Relaxed crystal structures

Mn2Ga9 (P21/c), relaxed in r2SCAN:
{"group": "P2_1/a", "cell": {"a": 9.589, "b": 6.191, "c": 6.355, "beta": 99.21}, "sites": [["Mn", "4e", 0.3451, 0.6385, 0.2488], ["Ga", "2a", 0, 0, 0], ["Ga", "4e", 0.2656, 0.8925, 0.5083], ["Ga", "4e", 0.2918, 0.041, 0.1151], ["Ga", "4e", 0.986, 0.2008, 0.3875], ["Ga", "4e", 0.0583, 0.6118, 0.2008]]}

Mn5Ga12 (Amm2), relaxed in r2SCAN:
{"group": "Amm2", "cell": {"a": 6.918, "b": 8.832, "c": 9.038}, "sites": [["Mn", "2a", 0, 0, 0.1378], ["Mn", "2a", 0, 0, 0.8467], ["Mn", "4e", 0.5, 0.1521, 0.4971], ["Mn", "2b", 0.5, 0, 0.143], ["Ga", "4d", 0, 0.2521, 0.2397], ["Ga", "4e", 0.5, 0.2747, 0.2573], ["Ga", "4c", 0.2353, 0, 0.3522], ["Ga", "4c", 0.2553, 0, 0.655], ["Ga", "8f", 0.23, 0.1673, -0.0116]]}

Mn3Ga7 (C2/m), relaxed in r2SCAN:
{"group": "C2/m", "cell": {"a": 9.788, "b": 9.157, "c": 8.627, "beta": 122.2}, "sites": [["Mn", "4g", 0, 0.1407, 0], ["Mn", "4i", 0.1486, 0, 0.533], ["Mn", "4i", 0.4599, 0, 0.6227], ["Ga", "4h", 0, 0.2508, 0.5], ["Ga", "4i", 0.0972, 0, 0.8028], ["Ga", "4i", 0.2363, 0, 0.2739], ["Ga", "8j", 0.1426, 0.3551, 0.9417], ["Ga", "8j", 0.1619, 0.2828, 0.3002]]}
